Relaxed crystal structures

ScPdAs (F-43m), relaxed in r2SCAN+rVV10:
{"group": "F-43m", "cell": {"a": 6.075}, "sites": [["Sc", "4a", 0, 0, 0], ["As", "4b", 0.5, 0.5, 0.5], ["Pd", "4c", 0.25, 0.25, 0.25]]}

PdAs2 (C2/c), relaxed in r2SCAN+rVV10:
{"group": "C2/c", "cell": {"a": 7.062, "b": 6.204, "c": 6.212, "beta": 120.44}, "sites": [["Pd", "4c", 0.25, 0.25, 0], ["As", "8f", 0.1986, 0.1149, 0.3352]]}

OsPdAs4 (Pc), relaxed in r2SCAN+rVV10:
{"group": "Pc", "cell": {"a": 6.135, "b": 6.13, "c": 6.205, "beta": 113.36}, "sites": [["Os", "2a", 0.272, 0.7495, 0.289], ["Pd", "2a", 0.731, 0.7493, 0.7105], ["As", "2a", 0.3215, 0.116, 0.1702], ["As", "2a", 0.6514, 0.3732, 0.8078], ["As", "2a", 0.1645, 0.3812, 0.3737], ["As", "2a", 0.8511, 0.1271, 0.6305]]}

OsPdAs4 (Fdd2), relaxed in r2SCAN+rVV10:
{"group": "Fdd2", "cell": {"a": 10.398, "b": 12.263, "c": 6.723}, "sites": [["Os", "8a", 0, 0, 0.985], ["Pd", "8a", 0, 0, 0.5397], ["As", "16b", 0.0812, 0.1829, 0.0211], ["As", "16b", 0.1021, 0.1891, 0.5119]]}

OsPdAs4 (Fdd2), relaxed in PBEsol:
{"group": "Fdd2", "cell": {"a": 10.41, "b": 12.24, "c": 6.674}, "sites": [["Os", "8a", 0, 0, 0.985], ["Pd", "8a", 0, 0, 0.5419], ["As", "16b", 0.0806, 0.1828, 0.0216], ["As", "16b", 0.103, 0.1881, 0.513]]}

RuPdAs4 (Fdd2), relaxed in PBEsol:
{"group": "Fdd2", "cell": {"a": 10.427, "b": 12.216, "c": 6.597}, "sites": [["Ru", "8a", 0, 0, 0.985], ["Pd", "8a", 0, 0, 0.5412], ["As", "16b", 0.0808, 0.1824, 0.0221], ["As", "16b", 0.1017, 0.1877, 0.5119]]}

PdAs2 (P-1), relaxed in r2SCAN+rVV10:
{"group": "P-1", "cell": {"a": 6.216, "b": 6.174, "c": 3.469, "alpha": 75.08, "beta": 64.32, "gamma": 89.84}, "sites": [["Pd", "1a", 0, 0, 0], ["Pd", "1e", 0.5, 0.5, 0], ["As", "2i", 0.3352, 0.1131, 0.1557], ["As", "2i", 0.1106, 0.6101, 0.1141]]}

PdSi3As4 (I-42m), relaxed in r2SCAN+rVV10:
{"group": "I-42m", "cell": {"a": 5.539, "c": 10.997}, "sites": [["Pd", "2a", 0, 0, 0], ["Si", "2b", 0, 0, 0.5], ["Si", "4d", 0, 0.5, 0.25], ["As", "8i", 0.2525, 0.2525, 0.1226]]}

Ca4PdAs2 (Cmmm), relaxed in r2SCAN+rVV10:
{"group": "Cmmm", "cell": {"a": 8.608, "b": 11.556, "c": 4.272}, "sites": [["Pd", "2a", 0, 0, 0], ["As", "4f", 0.25, 0.25, 0.5], ["Ca", "4i", 0, 0.2425, 0], ["Ca", "4h", 0.2156, 0, 0.5]]}

FePdAs4 (Fdd2), relaxed in r2SCAN+rVV10:
{"group": "Fdd2", "cell": {"a": 10.191, "b": 11.978, "c": 6.537}, "sites": [["Fe", "8a", 0, 0, 0.985], ["Pd", "8a", 0, 0, 0.5333], ["As", "16b", 0.0854, 0.1775, 0.0238], ["As", "16b", 0.1006, 0.1913, 0.4998]]}

PdSi2As2 (P21/c), relaxed in PBEsol:
{"group": "P2_1/c", "cell": {"a": 4.895, "b": 5.004, "c": 7.532, "beta": 79.66}, "sites": [["Pd", "2a", 0, 0, 0], ["As", "4e", 0.215, 0.8229, 0.2565], ["Si", "4e", 0.3762, 0.1633, 0.4273]]}

Zr3Pd4As4 (P-43m), relaxed in r2SCAN+rVV10:
{"group": "P-43m", "cell": {"a": 6.044}, "sites": [["Zr", "3c", 0, 0.5, 0.5], ["Pd", "4e", 0.2497, 0.2497, 0.2497], ["As", "1b", 0.5, 0.5, 0.5], ["As", "3d", 0.5, 0, 0]]}
